Relaxed structures from a DFT study of these cases:
- an O vacancy with added N near the interface of amorphous Al2O3 on amorphous InGa3Zn2O8
- an O vacancy near the interface of amorphous Al2O3 on amorphous InGa3Zn2O8

They can include metastable forms and reference structures, such as a clean host or a free molecule. Learned potentials proposed many of the starting structures, and made any amorphous part.

A periodic cell (Al52Ga30In10NO157Zn20, charge +1), relaxed in r2SCAN:
270
Lattice="11 0 0 0 11 0 0 0 25.3497" pbc="T T T"
O 7.872 9.387 0.223
Ga 8.333 3.931 0.304
O 0.29 9.917 0.294
In 2.513 3.9 0.463
Zn 7.56 0.331 0.668
Zn 3.623 0.675 0.719
O 5.58 7.204 0.689
Ga 9.588 9.101 0.946
Ga 5.533 5.248 0.968
O 8.956 5.486 1.149
Ga 3.416 7.345 1.058
O 5.808 3.201 1.205
O 3.678 5.471 1.174
O 1.505 7.742 1.238
In 10.993 6.198 1.301
O 8.99 2.83 1.632
O 3.01 2.289 1.693
O 3.304 10.08 1.73
O 0.379 0.985 1.806
Zn 10.933 2.864 1.759
Zn 1.443 9.733 1.932
O 8.989 10.567 2.124
O 6.277 0.355 2.155
O 0.805 4.461 2.34
O 9.855 7.8 2.338
Ga 6.036 2.092 2.617
O 6.009 5.523 2.796
Zn 8.295 6.404 2.785
O 3.932 7.81 2.811
O 7.246 8.009 3.059
Ga 10.274 0.368 3.191
Zn 8.706 3.653 3.326
Ga 5.625 7.294 3.365
In 7.284 10.023 3.447
Ga 2.829 2.008 3.472
Ga 3.854 9.85 3.46
O 0.374 9.829 3.616
O 7.273 2.439 3.942
O 4.652 2.538 3.865
Zn 4.774 4.573 3.896
O 0.943 6.714 3.867
Ga 10.706 8.071 3.969
O 2.863 0.334 4.123
Ga 1.278 4.81 4.095
O 10.002 1.885 4.27
O 8.714 5.244 4.311
Zn 2.779 7.14 4.359
O 5.428 9.77 4.395
O 1.761 2.946 4.588
O 3.115 5.218 4.68
O 8.678 10.688 4.895
O 2.958 8.917 5.05
Zn 1.609 10.353 5.14
Ga 8.308 1.521 5.215
O 5.182 7.231 5.181
Ga 5.493 2.449 5.564
O 5.903 4.26 5.607
O 10.003 7.979 5.627
O 0.522 4.695 5.831
Zn 10.697 2.909 5.872
Ga 4.631 8.86 5.987
O 6.659 1.145 6.123
In 7.798 5.003 6.225
Zn 4.789 5.843 6.388
O 8.752 2.871 6.488
In 2.434 3.838 6.544
Zn 10.738 6.321 6.594
O 4.052 2.428 6.734
In 9.105 9.561 6.667
O 0.526 10.294 6.671
O 4.529 10.46 6.997
O 7.067 9.156 7.184
O 0.947 2.438 7.428
O 1.351 7.058 7.415
Ga 6.309 10.809 7.395
O 9.188 5.737 7.5
O 6.3 6.013 7.63
O 3.637 5.08 7.732
Ga 0.848 8.739 7.74
Zn 1.49 0.564 7.768
O 4.203 8.056 7.783
O 8.831 0.244 8.044
Ga 4.439 1.911 8.448
O 10.104 8.83 8.432
In 8.02 2.211 8.45
O 6.119 1.16 8.706
Zn 2.884 6.707 8.665
Ga 3.845 9.794 8.674
In 6.166 7.818 8.765
O 3.135 0.747 8.907
Ga 5.427 4.822 8.909
O 2.003 9.56 8.864
O 7.106 3.988 9.041
Ga 0.355 2.737 9.194
Zn 8.748 5.119 9.26
O 9.629 3.209 9.495
O 5.476 9.698 9.626
O 0.234 0.875 9.688
O 4.499 3.29 9.656
Ga 9.583 10.919 9.738
O 1.622 3.947 9.773
O 4.829 6.293 9.92
Ga 9.493 7.883 9.872
O 7.771 7.3 9.954
Zn 1.884 0.069 10.365
O 10.048 6.22 10.367
O 8.206 0.969 10.542
O 2.062 6.951 10.546
Zn 6.291 0.229 10.565
Ga 3.073 3.339 10.8
O 9.824 9.462 10.924
In 0.758 5.406 11.126
O 2.958 9.816 11.3
O 2.447 1.76 11.539
In 9.132 2.566 11.615
Ga 4.441 6.347 11.716
Zn 7.848 6.305 11.735
Ga 2.148 8.294 11.829
O 10.989 3.529 11.928
O 5.302 1.016 12.045
O 3.506 4.677 12.016
O 8.212 4.435 12.088
O 6.067 6.901 12.365
Zn 3.669 0.154 12.507
O 10.309 1.122 12.815
Ga 1.094 1.554 12.826
Ga 9.843 9.098 12.758
O 3.469 7.474 12.876
O 8.466 7.877 12.899
O 0.616 8.316 12.973
O 0.633 5.626 13.262
Ga 6.175 1.83 13.408
O 1.972 0.052 13.519
Ga 6.712 8.262 13.499
O 8.019 2.098 13.584
O 5.974 3.656 13.639
Al 0.041 4.039 13.638
Zn 4.085 4.094 13.733
Al 7.826 4.078 13.778
O 6.562 10.059 13.773
O 1.287 2.87 14.073
Al 0.678 7.034 14.26
O 9.701 10.059 14.318
Ga 9.44 0.986 14.553
O 9.547 3.972 14.558
O 7.534 5.633 14.646
Al 3.754 7.489 14.654
O 4.195 5.703 14.957
O 5.694 7.632 14.997
O 5.542 1.345 15.131
O 3.341 9.237 15.121
O 2.106 6.811 15.24
Al 1.994 10.455 15.154
O 10.262 7.282 15.254
Al 6.522 10.823 15.335
O 3.319 3.42 15.493
Al 5.91 5.786 15.478
Al 9.907 8.999 15.741
Al 1.474 2.52 15.844
Al 8.654 6.535 15.797
O 8.116 0.397 15.903
O 10.559 1.919 15.9
Al 2.589 5.136 15.855
O 2.293 0.946 16.038
Al 4.853 2.716 16.15
O 8.265 8.313 16.123
O 0.608 9.672 16.069
O 0.908 4.3 16.161
Al 9.835 3.585 16.367
O 5.873 4.148 16.42
O 5.805 9.79 16.55
Al 4.134 9.343 16.714
O 9.082 5.197 16.904
O 6.841 6.358 16.931
Al 6.58 8.145 16.865
O 8.151 2.931 16.994
O 4.37 7.694 17.225
Al 7.364 4.567 17.366
Al 8.08 1.255 17.467
O 2.726 5.335 17.616
O 2.979 10.207 17.621
O 4.399 1.979 17.654
O 1.648 2.526 17.81
Al 1.219 9.633 17.767
Al 2.792 1.039 17.898
Al 3.091 6.965 18.144
O 1.647 7.967 18.143
O 10.44 3.454 18.216
Al 1.234 4.374 18.176
O 6.637 0.677 18.317
O 10.348 8.981 18.393
O 9.485 0.798 18.465
Al 0.052 1.786 18.547
O 0.981 0.173 18.625
O 0.089 5.806 18.558
O 7.006 8.612 18.558
Al 9.601 4.878 19.007
Al 0.177 7.48 18.991
Al 5.227 1.619 19.206
N 7.672 4.762 19.23
O 8.365 6.215 19.317
Al 6.478 10.181 19.378
Al 9.597 10.276 19.407
O 3.473 0.952 19.653
Al 7.202 7.402 19.82
O 4.874 9.328 19.794
O 3.346 6.85 19.866
O 1.868 4.304 20.041
O 5.787 6.394 20.072
O 6.078 2.893 20.176
O 0.558 1.879 20.277
O 8.065 10.208 20.256
Al 1.097 0.14 20.516
Al 6.189 4.681 20.541
O 5.745 0.472 20.583
Al 4.751 7.756 20.624
O 2.225 9.725 20.628
O 9.994 4.655 20.734
O 0.294 7.441 20.726
Al 3.898 10.537 20.694
Al 2.958 5.456 20.858
O 10.539 10.344 20.86
Al 1.392 3.042 21.229
O 4.398 4.57 21.381
O 6.822 8.248 21.355
Al 6.682 1.721 21.567
Al 0.186 5.772 21.634
Al 1.836 8.157 21.619
Al 7.775 9.626 21.917
O 8.352 2.388 21.982
O 7.256 4.939 22.044
O 1.913 6.263 22.035
O 3.71 8.21 21.984
Al 8.917 4.252 22.098
O 2.781 2.444 22.233
O 1.126 0.407 22.312
O 0.604 3.997 22.464
O 4.001 10.947 22.504
O 7.038 0.061 22.733
Al 4.209 3.389 22.683
Al 10.738 10.231 22.669
O 9.847 5.996 22.817
O 9.222 9.1 22.799
O 5.711 2.474 22.868
Al 2.584 0.852 23.078
O 0.917 8.842 23.082
O 5.062 6.339 23.419
Al 6.656 5.786 23.473
Al 5.445 10.801 23.549
Al 8.824 1.804 23.603
Al 9.336 7.479 23.587
Al 4.281 7.849 23.578
O 10.092 0.594 23.939
O 9.355 3.629 23.938
O 5.516 9.095 24.046
Al 0.13 3.99 24.116
O 7.662 7.125 24.064
O 4.095 3.476 24.446
O 2.184 0.585 24.736
O 2.957 8.027 24.695
Al 5.759 2.59 24.775
O 6.719 4.605 24.845
Al 1.129 8.4 24.831
O 5.194 0.849 24.933
O 7.59 1.948 24.872
O 0.967 5.21 25.035
O 10.351 7.71 25.019
O 0.597 2.634 25.147
Al 6.67 8.21 25.088
Al 0.488 0.779 25.294

A periodic cell (Al52Ga30In10NO157Zn20, net moment 1 μB), relaxed in r2SCAN:
270
Lattice="11 0 0 0 11 0 0 0 25.3497" pbc="T T T"
O 7.876 9.38 0.221
Ga 8.353 3.95 0.304
O 0.305 9.934 0.297
In 2.53 3.909 0.441
Zn 7.546 0.316 0.661
Zn 3.615 0.682 0.708
O 5.613 7.223 0.718
Ga 9.601 9.109 0.934
Ga 5.547 5.253 0.956
Ga 3.456 7.364 1.018
O 3.695 5.486 1.146
O 8.985 5.503 1.146
O 5.817 3.192 1.203
O 1.538 7.758 1.206
In 0.021 6.221 1.286
O 8.997 2.847 1.635
O 3.013 2.299 1.685
Zn 10.942 2.888 1.735
O 3.31 10.09 1.726
O 0.378 1.009 1.794
Zn 1.452 9.724 1.928
O 8.998 10.566 2.128
O 6.288 0.35 2.167
O 0.816 4.478 2.332
O 9.878 7.812 2.332
Ga 6.049 2.09 2.619
O 6.013 5.515 2.791
Zn 8.323 6.397 2.791
O 3.944 7.816 2.793
O 7.273 7.995 3.1
Ga 10.286 0.383 3.178
Zn 8.719 3.637 3.344
Ga 5.636 7.291 3.348
Ga 2.834 2.013 3.465
Ga 3.862 9.853 3.456
In 7.3 10.016 3.456
O 0.384 9.841 3.614
O 4.658 2.535 3.864
Zn 4.787 4.573 3.905
O 0.956 6.726 3.855
O 7.279 2.429 3.954
Ga 10.716 8.082 3.972
O 2.868 0.338 4.119
Ga 1.283 4.817 4.088
O 9.998 1.882 4.28
O 8.713 5.231 4.324
Zn 2.799 7.141 4.339
O 5.436 9.76 4.389
O 1.764 2.949 4.58
O 3.119 5.217 4.673
O 8.68 10.677 4.917
O 2.967 8.918 5.042
Zn 1.62 10.354 5.146
Ga 8.305 1.505 5.235
O 5.171 7.219 5.169
Ga 5.491 2.438 5.57
O 5.899 4.252 5.617
O 10.012 7.978 5.629
O 0.52 4.698 5.821
Zn 10.684 2.92 5.885
Ga 4.643 8.854 5.984
O 6.65 1.128 6.129
In 7.791 4.99 6.242
Zn 4.78 5.851 6.402
O 8.749 2.852 6.511
In 2.431 3.841 6.54
Zn 10.737 6.319 6.607
O 4.043 2.425 6.73
In 9.103 9.55 6.691
O 0.53 10.283 6.676
O 4.535 10.45 6.992
O 7.063 9.143 7.187
O 0.941 2.447 7.436
O 1.357 7.045 7.423
Ga 6.312 10.8 7.425
O 9.194 5.71 7.506
O 6.292 6.01 7.639
O 3.627 5.079 7.739
Ga 0.848 8.725 7.749
Zn 1.464 0.564 7.779
O 4.204 8.046 7.785
O 8.811 0.227 8.082
Ga 4.424 1.911 8.448
O 10.106 8.794 8.436
In 8.023 2.214 8.495
O 6.109 1.173 8.712
Zn 2.874 6.696 8.703
Ga 3.842 9.785 8.667
In 6.162 7.811 8.784
O 3.128 0.731 8.885
Ga 5.422 4.821 8.931
O 2.004 9.537 8.876
O 7.105 3.998 9.047
Ga 0.355 2.739 9.209
Zn 8.748 5.136 9.287
O 9.637 3.22 9.532
O 5.49 9.715 9.603
O 0.232 0.866 9.681
O 4.481 3.287 9.658
O 1.605 3.948 9.809
Ga 9.563 10.944 9.79
O 4.824 6.29 9.943
Ga 9.498 7.887 9.905
O 7.778 7.276 9.954
Zn 1.896 0.048 10.364
O 10.07 6.224 10.375
Zn 6.274 0.251 10.579
O 8.19 1.014 10.559
O 2.086 6.923 10.597
Ga 3.063 3.331 10.821
O 9.79 9.472 10.949
In 0.744 5.385 11.198
O 2.979 9.794 11.296
O 2.429 1.73 11.5
In 9.15 2.603 11.673
Ga 4.399 6.359 11.748
Zn 7.813 6.316 11.759
Ga 2.154 8.291 11.869
O 3.503 4.664 12.033
O 5.285 1.007 12.067
O 10.991 3.541 12.054
O 8.167 4.448 12.094
O 6.038 6.935 12.364
Zn 3.653 0.135 12.533
O 10.274 1.056 12.783
Ga 1.051 1.528 12.776
Ga 9.824 9.119 12.804
O 3.452 7.477 12.942
O 8.445 7.888 12.916
O 0.594 8.33 12.972
O 0.672 5.647 13.297
Ga 6.167 1.818 13.433
O 1.94 0.028 13.494
Ga 6.688 8.265 13.528
O 8.013 2.092 13.603
O 5.962 3.642 13.635
Al 0.144 4.063 13.84
Zn 4.079 4.087 13.758
Al 7.809 4.085 13.795
O 6.537 10.062 13.801
O 1.366 2.779 14.024
Al 0.675 7.07 14.275
O 9.685 10.054 14.38
Ga 9.422 0.974 14.565
O 9.515 4.005 14.554
O 7.49 5.635 14.673
Al 3.735 7.508 14.759
O 4.159 5.7 14.963
O 5.695 7.629 15.033
O 3.36 9.297 15.101
Al 1.989 10.464 15.144
O 5.512 1.338 15.153
O 2.077 6.852 15.28
O 10.262 7.302 15.269
Al 6.483 10.814 15.37
O 3.289 3.424 15.517
Al 5.864 5.79 15.522
Al 1.485 2.516 15.806
O 0.82 4.311 15.829
Al 2.522 5.146 15.83
Al 8.67 6.534 15.754
Al 9.914 9.012 15.841
O 8.082 0.384 15.925
O 10.549 1.929 15.865
O 2.292 0.945 16.044
O 8.249 8.288 16.101
O 0.637 9.662 16.05
Al 4.807 2.705 16.173
Al 9.823 3.618 16.36
O 5.833 4.131 16.408
O 5.767 9.764 16.58
Al 4.085 9.339 16.735
O 8.142 2.942 16.903
O 9.053 5.243 16.916
Al 6.614 8.144 16.854
O 6.765 6.348 16.995
O 4.125 7.642 17.08
Al 7.329 4.538 17.342
Al 8.046 1.293 17.454
O 2.588 5.309 17.585
O 4.355 1.97 17.68
O 2.932 10.19 17.651
O 1.613 2.588 17.757
Al 1.156 9.621 17.783
Al 2.738 1.03 17.901
Al 2.894 6.968 18.124
O 10.419 3.516 18.185
O 10.272 9.126 18.243
O 6.611 0.706 18.317
Al 1.206 4.375 18.335
O 1.463 7.969 18.266
O 9.451 0.891 18.467
Al 0.018 1.848 18.523
O 6.999 8.627 18.532
O 0.967 0.227 18.587
O 0.136 5.788 18.602
Al 9.498 5.07 19
Al 10.818 7.478 19.042
Al 5.185 1.601 19.229
N 7.616 4.566 19.164
Al 6.464 10.173 19.345
O 9.035 6.887 19.361
Al 9.576 10.354 19.364
O 3.422 0.946 19.678
O 4.852 9.325 19.7
O 3.48 6.782 19.769
Al 7.441 7.427 19.766
O 6.001 6.385 20.007
O 1.932 4.282 20.072
O 0.567 1.924 20.247
O 6.015 2.839 20.25
O 8.059 10.253 20.229
Al 1.12 0.179 20.472
Al 6.242 4.649 20.496
Al 4.887 7.734 20.516
O 5.713 0.423 20.584
O 2.222 9.742 20.627
O 9.964 4.693 20.717
Al 3.9 10.499 20.678
Al 3.014 5.479 20.84
O 0.301 7.499 20.754
O 10.551 10.377 20.806
Al 1.412 3.038 21.25
O 6.82 8.284 21.286
O 4.453 4.61 21.393
Al 6.673 1.685 21.575
Al 0.178 5.817 21.594
Al 1.84 8.169 21.564
O 3.777 8.175 21.881
Al 7.777 9.639 21.879
O 8.356 2.369 21.981
O 7.279 4.915 22.042
O 1.936 6.273 21.988
Al 8.936 4.229 22.082
O 2.811 2.461 22.245
O 1.125 0.455 22.275
O 0.588 3.998 22.446
O 3.995 10.923 22.505
Al 10.754 10.247 22.617
O 7.037 0.06 22.722
Al 4.248 3.403 22.673
O 9.89 5.998 22.844
O 9.233 9.116 22.762
O 5.723 2.448 22.892
Al 2.592 0.856 23.057
O 0.947 8.882 23.063
Al 6.683 5.78 23.458
O 5.091 6.345 23.466
Al 4.294 7.854 23.503
Al 5.444 10.794 23.54
Al 8.83 1.803 23.604
Al 9.359 7.497 23.562
O 10.106 0.598 23.928
O 9.356 3.628 23.94
O 7.683 7.133 24.035
O 5.528 9.088 24.02
Al 0.129 4.021 24.098
O 4.122 3.483 24.444
O 2.983 8.042 24.649
O 2.185 0.599 24.717
Al 5.769 2.569 24.781
Al 1.153 8.429 24.803
O 5.203 0.828 24.942
O 7.6 1.933 24.877
O 6.744 4.621 24.856
O 0.987 5.224 25.024
O 10.368 7.739 25.003
O 0.602 2.655 25.132
Al 6.678 8.203 25.061
Al 0.491 0.794 25.278

A periodic cell (Al52Ga30In10NO157Zn20, charge -1), relaxed in r2SCAN:
270
Lattice="11 0 0 0 11 0 0 0 25.3497" pbc="T T T"
O 7.856 9.341 0.228
In 2.476 3.898 0.308
Ga 8.37 4.022 0.309
O 0.319 10.016 0.267
Zn 7.462 0.278 0.564
Zn 3.6 0.754 0.699
O 5.65 7.172 0.718
Ga 5.521 5.212 0.914
Ga 9.603 9.161 0.94
Ga 3.43 7.334 0.993
O 3.666 5.463 1.101
O 5.793 3.161 1.169
O 8.976 5.572 1.166
O 1.548 7.829 1.214
In 0.026 6.283 1.329
Zn 10.881 2.989 1.603
O 0.351 1.109 1.73
O 2.986 2.361 1.67
O 8.921 2.887 1.657
O 3.313 10.162 1.726
Zn 1.455 9.798 1.891
O 8.994 10.592 2.123
O 6.295 0.356 2.152
O 0.683 4.528 2.399
O 9.878 7.869 2.371
Ga 6.062 2.097 2.602
O 3.947 7.839 2.747
O 5.981 5.482 2.768
Zn 8.348 6.435 2.815
Ga 10.297 0.459 3.106
O 7.261 7.996 3.133
Ga 5.627 7.265 3.279
Ga 2.814 2.056 3.441
Zn 8.694 3.669 3.359
Ga 3.867 9.908 3.445
In 7.301 10.023 3.434
O 0.389 9.918 3.595
O 4.652 2.546 3.846
Zn 4.753 4.574 3.89
O 0.965 6.777 3.879
O 7.25 2.438 3.984
Ga 10.743 8.154 3.983
O 2.869 0.388 4.122
Ga 1.25 4.851 4.105
O 9.981 1.879 4.288
Zn 2.822 7.166 4.301
O 8.697 5.254 4.352
O 5.432 9.812 4.394
O 1.751 2.97 4.59
O 3.1 5.233 4.675
O 2.961 8.952 5.013
O 8.624 10.673 4.95
O 5.135 7.233 5.122
Zn 1.617 10.397 5.134
Ga 8.303 1.507 5.241
Ga 5.497 2.455 5.545
O 5.88 4.274 5.618
O 10.053 8.022 5.65
O 0.514 4.715 5.845
Zn 10.693 2.925 5.87
Ga 4.634 8.869 5.952
O 6.654 1.171 6.175
In 7.777 4.992 6.257
Zn 4.771 5.882 6.387
O 8.759 2.863 6.516
In 2.439 3.85 6.53
Zn 10.728 6.336 6.608
O 4.05 2.43 6.726
In 9.096 9.563 6.702
O 0.555 10.299 6.686
O 4.532 10.45 6.992
O 7.065 9.152 7.216
O 0.943 2.46 7.445
Ga 6.305 10.807 7.414
O 9.177 5.746 7.514
O 1.339 7.048 7.462
O 6.28 6.025 7.634
O 3.631 5.09 7.74
Zn 1.482 0.585 7.776
O 4.203 8.041 7.769
Ga 0.845 8.739 7.753
O 8.832 0.237 8.092
Ga 4.429 1.905 8.44
In 8.019 2.206 8.491
O 10.106 8.823 8.465
O 6.105 1.154 8.736
Zn 2.865 6.7 8.72
Ga 3.844 9.771 8.659
In 6.159 7.813 8.79
O 3.131 0.725 8.885
Ga 5.402 4.824 8.912
O 2.013 9.517 8.895
O 7.095 3.998 9.015
Ga 0.351 2.731 9.217
Zn 8.746 5.125 9.278
O 9.631 3.214 9.543
O 5.469 9.695 9.627
O 0.241 0.859 9.698
O 4.476 3.283 9.65
O 1.6 3.938 9.834
Ga 9.577 10.925 9.799
Ga 9.495 7.883 9.918
O 4.823 6.286 9.954
O 7.772 7.282 9.969
Zn 1.905 0.014 10.366
O 10.046 6.211 10.399
Zn 6.278 0.23 10.587
O 8.197 0.991 10.571
O 2.072 6.902 10.623
Ga 3.068 3.315 10.828
O 9.8 9.456 10.977
In 0.726 5.37 11.217
O 2.981 9.76 11.317
O 2.443 1.707 11.499
In 9.156 2.571 11.693
Ga 4.437 6.33 11.77
Zn 7.85 6.282 11.765
Ga 2.175 8.254 11.911
O 3.547 4.63 12.047
O 5.306 0.983 12.093
O 10.989 3.517 12.074
O 8.16 4.407 12.127
O 6.076 6.884 12.396
Zn 3.668 0.109 12.534
O 10.287 1.015 12.794
Ga 1.061 1.498 12.775
Ga 9.845 9.087 12.833
O 8.481 7.839 12.936
O 3.489 7.435 12.969
O 0.614 8.302 13.017
O 0.662 5.629 13.311
Ga 6.19 1.778 13.467
O 1.952 10.998 13.485
O 8.036 2.051 13.626
Ga 6.729 8.203 13.572
O 5.986 3.596 13.722
Zn 4.106 4.055 13.772
Al 7.828 4.051 13.837
O 6.56 10.005 13.822
Al 0.166 4.038 13.867
O 1.389 2.747 14.019
Al 0.675 7.035 14.32
O 9.692 10.007 14.415
Ga 9.439 0.923 14.584
O 9.534 3.984 14.58
O 7.502 5.583 14.732
Al 3.77 7.46 14.801
O 4.203 5.648 15.004
O 5.735 7.571 15.082
O 3.384 9.264 15.092
Al 2.005 10.421 15.127
O 5.535 1.291 15.179
O 2.103 6.8 15.282
O 10.273 7.246 15.341
Al 6.504 10.765 15.387
O 3.32 3.375 15.518
Al 5.898 5.708 15.616
Al 1.502 2.478 15.801
O 0.854 4.28 15.809
Al 2.553 5.097 15.832
Al 8.663 6.482 15.826
O 8.099 0.331 15.947
O 10.567 1.893 15.864
Al 9.92 8.97 15.904
O 2.291 0.901 16.029
O 0.663 9.614 16.027
O 8.244 8.245 16.102
Al 4.828 2.658 16.2
Al 9.815 3.563 16.371
O 5.84 4.077 16.554
O 5.768 9.728 16.59
Al 4.089 9.312 16.735
Al 6.61 8.096 16.847
O 8.152 2.89 16.865
O 9.049 5.186 16.988
O 4.105 7.605 17.045
O 6.8 6.298 17.068
Al 8.041 1.262 17.466
Al 7.354 4.421 17.532
O 2.61 5.271 17.58
O 2.929 10.155 17.64
O 4.328 1.894 17.674
O 1.627 2.555 17.74
Al 1.159 9.606 17.759
Al 2.717 0.985 17.891
Al 2.874 6.942 18.104
O 10.453 3.495 18.167
O 10.261 9.127 18.175
O 6.602 0.681 18.316
Al 1.213 4.349 18.321
O 1.458 7.962 18.252
O 9.45 0.878 18.475
Al 0.026 1.825 18.513
O 0.167 5.791 18.54
O 6.998 8.591 18.512
O 0.964 0.207 18.561
Al 9.52 5.122 18.92
Al 10.833 7.467 19.031
Al 5.125 1.542 19.23
N 7.747 4.362 19.339
O 9.061 6.915 19.29
Al 6.452 10.124 19.318
Al 9.564 10.329 19.352
O 4.832 9.274 19.648
O 3.362 0.88 19.68
O 3.448 6.773 19.746
Al 7.428 7.338 19.699
O 5.942 6.346 19.899
O 1.922 4.264 20.045
O 0.56 1.911 20.235
O 8.044 10.214 20.213
O 5.843 2.788 20.276
Al 1.14 0.161 20.45
Al 6.103 4.628 20.423
O 5.66 0.347 20.543
Al 4.879 7.697 20.483
O 2.201 9.688 20.607
O 9.987 4.746 20.685
O 0.282 7.466 20.748
Al 3.88 10.424 20.669
Al 2.974 5.477 20.817
O 10.557 10.361 20.777
Al 8.484 3.917 21.029
Al 1.409 3.029 21.246
O 6.825 8.195 21.232
O 4.41 4.626 21.373
Al 6.583 1.566 21.573
Al 0.186 5.775 21.629
Al 1.815 8.147 21.567
O 8.295 2.267 21.839
O 7.202 4.829 21.927
O 3.803 8.167 21.861
Al 7.758 9.565 21.854
O 1.956 6.296 21.977
O 1.142 0.436 22.244
O 2.833 2.434 22.187
O 0.671 4.04 22.431
O 3.974 10.877 22.497
Al 4.253 3.385 22.631
Al 10.74 10.271 22.602
O 6.947 10.961 22.661
O 9.233 9.103 22.75
O 5.703 2.403 22.873
Al 2.6 0.858 23.026
O 10.225 6.042 23.091
O 0.932 8.891 23.061
Al 6.755 5.699 23.388
O 5.168 6.318 23.44
Al 4.308 7.791 23.48
Al 5.408 10.719 23.546
Al 8.868 1.961 23.563
Al 9.437 7.502 23.595
O 10.111 0.675 23.855
Al 10.975 4.351 23.987
O 7.745 7.076 23.978
O 5.531 9.021 24.022
O 9.336 3.63 24.087
O 4.129 3.475 24.401
O 2.985 8.008 24.622
O 2.185 0.684 24.691
Al 5.788 2.535 24.745
O 7.57 1.858 24.783
O 6.743 4.593 24.835
Al 1.152 8.466 24.805
O 5.191 0.788 24.928
Al 6.707 8.121 25.024
O 0.605 2.798 25.063
O 0.988 5.325 25.071
O 10.36 7.824 25.071
Al 0.48 0.91 25.207
